Relaxed structures: I41/amd Mg2NF(101) on P4/nmm LaOF(101)

4 cells of Mg2NF(101) on 3 of LaOF(101), with [010] along [010]; the film is strained by −1.9% and −2.3% in the plane and +1.5% along its normal. The learned potential PET-MAD placed the film on the substrate, for up to three pairs of terminations. DFT then relaxed up to 6 Å on each side of the interface, with the rest of the substrate held and the rest of the film rigid, and the same atoms of each slab alone.

The interface (76 F, 36 La, 80 Mg, 40 N and 36 O atoms), relaxed in r2SCAN+rVV10:
268
Lattice="4.0587 0 0 0 21.2301 0 0 0 51.84" pbc="T T F"
O 2.03 1.323 6.668
F 0.004 4.91 6.684
O 2.03 8.399 6.668
F 0.004 11.986 6.684
O 2.03 15.476 6.668
F 0.004 19.063 6.684
La 0.003 0.354 7.351
La 0.003 7.431 7.351
La 0.003 14.507 7.351
La 2.028 3.521 7.558
La 2.028 10.597 7.558
La 2.028 17.674 7.558
O 0.001 2.499 8.309
F 2.031 6.055 8.34
O 0.001 9.575 8.309
F 2.031 13.132 8.34
O 0.001 16.652 8.309
F 2.031 20.208 8.34
F 0.003 0.146 9.912
O 2.029 3.666 9.927
F 0.003 7.223 9.912
O 2.029 10.742 9.927
F 0.003 14.299 9.912
O 2.029 17.819 9.927
La 0 2.652 10.662
La 0 9.729 10.662
La 0 16.806 10.662
La 2.026 5.861 10.881
La 2.026 12.938 10.881
La 2.026 20.015 10.881
F 2.029 1.304 11.609
O 0 4.842 11.609
F 2.029 8.381 11.609
O 0 11.919 11.609
F 2.029 15.457 11.609
O 0 18.996 11.609
F 0 2.468 13.271
O 2.029 6.006 13.271
F 0 9.544 13.271
O 2.029 13.083 13.271
F 0 16.621 13.271
O 2.029 20.16 13.271
La 0 4.979 13.991
La 0 12.055 13.991
La 0 19.132 13.991
La 2.029 1.121 14.214
La 2.029 8.198 14.214
La 2.029 15.274 14.214
O 0 0.093 14.934
F 2.029 3.632 14.934
O 0 7.17 14.934
F 2.029 10.708 14.934
O 0 14.247 14.934
F 2.029 17.785 14.934
O 2.029 1.257 16.596
F 0 4.796 16.596
O 2.029 8.334 16.596
F 0 11.872 16.596
O 2.029 15.411 16.596
F 0 18.949 16.596
La 0 0.23 17.315
La 0 7.306 17.315
La 0 14.383 17.315
La 2.029 3.449 17.539
La 2.029 10.525 17.539
La 2.029 17.602 17.539
O 0 2.421 18.258
F 2.029 5.96 18.258
O 0 9.498 18.258
F 2.029 13.036 18.258
O 0 16.575 18.258
F 2.029 20.113 18.258
F 0 0.047 19.921
O 2.029 3.585 19.921
F 0 7.123 19.921
O 2.029 10.662 19.921
F 0 14.2 19.921
O 2.029 17.738 19.921
La 4.048 16.723 20.602
La 4.022 2.543 20.652
La 0.062 9.627 20.694
La 2.035 5.799 20.807
La 2.141 12.81 20.898
La 1.905 19.962 20.904
O 0.011 4.762 21.525
F 2.059 15.308 21.544
F 2.14 8.297 21.612
O 3.908 18.937 21.606
F 1.895 1.214 21.657
O 0.143 11.811 21.677
F 0.058 16.577 23.064
O 2.076 5.945 23.177
F 3.741 2.38 23.265
F 0.295 9.421 23.325
O 2.318 12.953 23.323
O 1.698 20.12 23.286
La 4.013 4.909 23.841
La 2.34 15.221 24.021
La 3.783 19.001 23.961
La 0.33 12.006 24.111
La 2.294 8.006 24.334
La 1.499 0.985 24.393
F 1.824 17.602 24.628
O 0.37 14.354 24.799
F 1.59 3.513 24.873
O 3.467 0.001 25.021
O 0.328 7.003 24.995
F 2.527 10.561 24.994
F 3.14 4.644 26.396
F 2.681 15.272 26.517
F 0.669 10.028 26.576
F 1.128 20.515 26.705
Mg 1.075 4.213 26.781
Mg 0.67 14.826 26.771
Mg 2.736 9.854 26.865
Mg 3.114 20.396 26.865
Mg 0.688 7.435 27.112
N 2.706 7.885 27.265
N 3.002 18.477 27.495
N 1.009 2.419 27.61
Mg 0.952 18.166 27.605
N 0.755 13.049 27.656
Mg 3.039 2.149 27.805
Mg 2.784 12.786 27.843
Mg 2.862 5.986 28.182
Mg 2.895 16.537 28.226
Mg 1.01 0.528 28.436
N 0.86 5.547 28.392
Mg 0.753 11.141 28.429
N 0.849 16.152 28.464
N 3.038 0.222 28.627
N 2.784 10.828 28.621
Mg 0.912 3.663 29.395
Mg 2.806 8.83 29.385
Mg 0.824 14.269 29.418
Mg 2.97 19.487 29.429
F 2.955 3.218 29.582
F 0.786 8.47 29.593
F 2.845 13.839 29.605
F 0.939 19.091 29.584
F 2.882 6.673 30.257
F 2.892 17.215 30.371
F 0.929 1.159 30.501
Mg 0.857 6.199 30.52
F 0.816 11.752 30.501
Mg 0.862 16.765 30.573
Mg 2.955 0.78 30.651
Mg 2.848 11.376 30.656
N 0.879 4.228 31.42
N 0.853 14.825 31.446
N 2.869 9.478 31.471
N 2.918 20.101 31.477
Mg 2.906 3.854 31.605
Mg 0.842 9.157 31.602
Mg 2.885 14.465 31.619
Mg 0.887 19.772 31.629
Mg 0.865 2.252 32.305
Mg 2.895 7.559 32.305
Mg 0.865 12.867 32.305
Mg 2.895 18.174 32.305
N 2.895 1.914 32.458
N 0.866 7.221 32.458
N 2.895 12.529 32.458
N 0.866 17.836 32.458
Mg 0.865 5.288 33.276
Mg 2.895 10.596 33.276
Mg 0.865 15.903 33.276
Mg 2.895 21.211 33.276
F 2.895 4.923 33.443
F 0.865 10.231 33.443
F 2.895 15.538 33.443
F 0.865 20.846 33.443
F 0.865 2.75 34.369
F 2.894 8.057 34.369
F 0.865 13.365 34.369
F 2.894 18.672 34.369
Mg 2.894 2.386 34.537
Mg 0.865 7.694 34.537
Mg 2.894 13.001 34.537
Mg 0.865 18.309 34.537
N 2.894 0.453 35.354
N 0.865 5.761 35.354
N 2.894 11.068 35.354
N 0.865 16.376 35.354
Mg 0.865 0.115 35.506
Mg 2.894 5.422 35.506
Mg 0.865 10.73 35.506
Mg 2.894 16.037 35.506
Mg 0.865 3.819 36.201
Mg 2.895 9.126 36.201
Mg 0.865 14.434 36.201
Mg 2.895 19.741 36.201
N 2.895 3.481 36.354
N 0.866 8.788 36.354
N 2.895 14.096 36.354
N 0.866 19.403 36.354
Mg 2.895 1.548 37.172
Mg 0.865 6.856 37.172
Mg 2.895 12.163 37.172
Mg 0.865 17.471 37.172
F 0.865 1.183 37.339
F 2.895 6.49 37.339
F 0.865 11.798 37.339
F 2.895 17.105 37.339
F 0.865 4.317 38.265
F 2.894 9.624 38.265
F 0.865 14.932 38.265
F 2.894 20.239 38.265
Mg 2.894 3.953 38.433
Mg 0.865 9.261 38.433
Mg 2.894 14.568 38.433
Mg 0.865 19.876 38.433
N 2.894 2.02 39.25
N 0.865 7.328 39.25
N 2.894 12.635 39.25
N 0.865 17.943 39.25
Mg 0.865 1.682 39.402
Mg 2.894 6.989 39.402
Mg 0.865 12.297 39.402
Mg 2.894 17.605 39.402
Mg 2.895 0.08 40.087
Mg 0.865 5.387 40.087
Mg 2.895 10.695 40.087
Mg 0.865 16.002 40.087
N 2.895 5.05 40.241
N 0.865 10.358 40.241
N 2.895 15.665 40.241
N 0.865 20.973 40.241
Mg 2.894 3.123 41.099
Mg 0.865 8.431 41.099
Mg 2.894 13.739 41.099
Mg 0.865 19.046 41.099
F 0.865 2.78 41.245
F 2.894 8.088 41.245
F 0.865 13.395 41.245
F 2.894 18.703 41.245
F 2.893 0.747 42.087
F 0.864 6.055 42.087
F 2.893 11.362 42.087
F 0.864 16.67 42.087
Mg 0.864 0.32 42.271
Mg 2.893 5.628 42.271
Mg 0.864 10.935 42.271
Mg 2.893 16.243 42.271
N 2.892 3.705 43.193
N 0.862 9.012 43.193
N 2.892 14.32 43.193
N 0.862 19.627 43.193
Mg 0.863 3.356 43.421
Mg 2.892 8.664 43.421
Mg 0.863 13.971 43.421
Mg 2.892 19.279 43.421
Mg 2.892 1.705 44.009
Mg 0.863 7.013 44.009
Mg 2.892 12.32 44.009
Mg 0.863 17.628 44.009
N 0.863 1.424 44.086
N 2.892 6.731 44.086
N 0.863 12.039 44.086
N 2.892 17.346 44.086
Mg 2.891 4.92 44.859
Mg 0.862 10.228 44.859
Mg 2.891 15.536 44.859
Mg 0.862 20.843 44.859
F 0.862 4.679 45.184
F 2.891 9.986 45.184
F 0.862 15.294 45.184
F 2.891 20.601 45.184

The strained slab of I41/amd Mg2NF(101) alone (40 F, 80 Mg and 40 N atoms), relaxed in r2SCAN+rVV10:
160
Lattice="4.0587 0 0 0 21.2301 0 0 0 32" pbc="T T F"
F 2.897 4.617 6.629
F 0.868 9.925 6.629
F 2.897 15.231 6.63
F 0.868 20.539 6.63
Mg 0.868 4.348 6.982
Mg 2.897 9.656 6.982
Mg 0.868 14.964 6.983
Mg 2.897 20.271 6.982
N 0.868 2.53 7.742
N 2.897 7.838 7.742
N 0.868 13.146 7.742
N 2.897 18.453 7.742
Mg 2.897 2.242 7.838
Mg 0.868 7.55 7.838
Mg 2.897 12.858 7.838
Mg 0.868 18.165 7.837
Mg 0.868 0.595 8.414
Mg 2.897 5.902 8.413
Mg 0.868 11.21 8.413
Mg 2.897 16.518 8.415
N 2.897 0.247 8.652
N 0.868 5.555 8.651
N 2.897 10.863 8.652
N 0.868 16.17 8.652
Mg 0.868 3.62 9.578
Mg 2.897 8.927 9.578
Mg 0.868 14.235 9.578
Mg 2.897 19.542 9.578
F 2.897 3.189 9.752
F 0.868 8.496 9.753
F 2.897 13.805 9.753
F 0.868 19.112 9.753
F 0.869 1.238 10.568
F 2.898 6.546 10.568
F 0.869 11.854 10.568
F 2.898 17.162 10.568
Mg 2.898 0.846 10.742
Mg 0.869 6.154 10.741
Mg 2.898 11.461 10.741
Mg 0.869 16.769 10.741
N 0.869 4.225 11.598
N 2.898 9.532 11.598
N 0.869 14.84 11.598
N 2.898 20.147 11.598
Mg 2.898 3.879 11.767
Mg 0.869 9.187 11.767
Mg 2.898 14.494 11.767
Mg 0.869 19.802 11.767
Mg 0.869 2.278 12.449
Mg 2.898 7.585 12.449
Mg 0.869 12.893 12.449
Mg 2.898 18.201 12.449
N 2.899 1.94 12.602
N 0.869 7.247 12.602
N 2.899 12.555 12.602
N 0.869 17.863 12.602
Mg 2.898 0.007 13.42
Mg 0.869 5.315 13.42
Mg 2.898 10.622 13.42
Mg 0.869 15.93 13.42
F 2.898 4.949 13.586
F 0.869 10.257 13.586
F 2.898 15.565 13.586
F 0.869 20.872 13.586
F 0.869 2.776 14.513
F 2.898 8.084 14.513
F 0.869 13.391 14.513
F 2.898 18.699 14.513
Mg 2.898 2.412 14.681
Mg 0.869 7.72 14.681
Mg 2.898 13.027 14.681
Mg 0.869 18.335 14.681
N 2.898 0.479 15.498
N 0.868 5.787 15.498
N 2.898 11.094 15.498
N 0.868 16.402 15.498
Mg 0.868 0.141 15.65
Mg 2.898 5.449 15.65
Mg 0.868 10.756 15.65
Mg 2.898 16.064 15.65
Mg 0.869 3.845 16.345
Mg 2.898 9.153 16.345
Mg 0.869 14.46 16.345
Mg 2.898 19.768 16.345
N 2.899 3.507 16.498
N 0.869 8.815 16.498
N 2.899 14.122 16.498
N 0.869 19.43 16.498
Mg 2.898 1.574 17.316
Mg 0.869 6.882 17.316
Mg 2.898 12.189 17.316
Mg 0.869 17.497 17.316
F 0.869 1.209 17.482
F 2.898 6.517 17.482
F 0.869 11.824 17.482
F 2.898 17.132 17.482
F 0.869 4.343 18.409
F 2.898 9.651 18.409
F 0.869 14.958 18.409
F 2.898 20.266 18.409
Mg 2.898 3.98 18.576
Mg 0.869 9.287 18.576
Mg 2.898 14.595 18.576
Mg 0.869 19.902 18.576
N 2.898 2.046 19.394
N 0.868 7.354 19.394
N 2.898 12.662 19.394
N 0.868 17.969 19.394
Mg 0.868 1.708 19.546
Mg 2.898 7.016 19.546
Mg 0.868 12.323 19.546
Mg 2.898 17.631 19.546
Mg 2.898 0.106 20.231
Mg 0.869 5.413 20.231
Mg 2.898 10.721 20.231
Mg 0.869 16.029 20.231
N 2.898 5.077 20.385
N 0.869 10.384 20.385
N 2.898 15.692 20.385
N 0.869 20.999 20.385
Mg 2.898 3.15 21.243
Mg 0.869 8.457 21.243
Mg 2.898 13.765 21.243
Mg 0.869 19.072 21.243
F 0.869 2.807 21.389
F 2.898 8.114 21.389
F 0.869 13.422 21.389
F 2.898 18.729 21.389
F 2.897 0.773 22.231
F 0.867 6.081 22.231
F 2.897 11.388 22.231
F 0.867 16.696 22.231
Mg 0.867 0.347 22.415
Mg 2.897 5.654 22.415
Mg 0.867 10.962 22.415
Mg 2.897 16.269 22.415
N 2.895 3.731 23.337
N 0.866 9.039 23.337
N 2.895 14.346 23.337
N 0.866 19.654 23.337
Mg 0.866 3.382 23.565
Mg 2.896 8.69 23.565
Mg 0.866 13.997 23.565
Mg 2.896 19.305 23.565
N 0.866 1.45 24.23
Mg 2.896 1.731 24.152
N 2.896 6.758 24.23
Mg 0.866 7.039 24.152
N 0.866 12.065 24.23
Mg 2.896 12.347 24.152
N 2.896 17.373 24.23
Mg 0.866 17.654 24.152
Mg 2.895 4.947 25.003
Mg 0.866 10.254 25.003
Mg 2.895 15.562 25.003
Mg 0.866 20.869 25.003
F 0.865 4.705 25.328
F 2.895 10.012 25.328
F 0.865 15.32 25.328
F 2.895 20.628 25.328
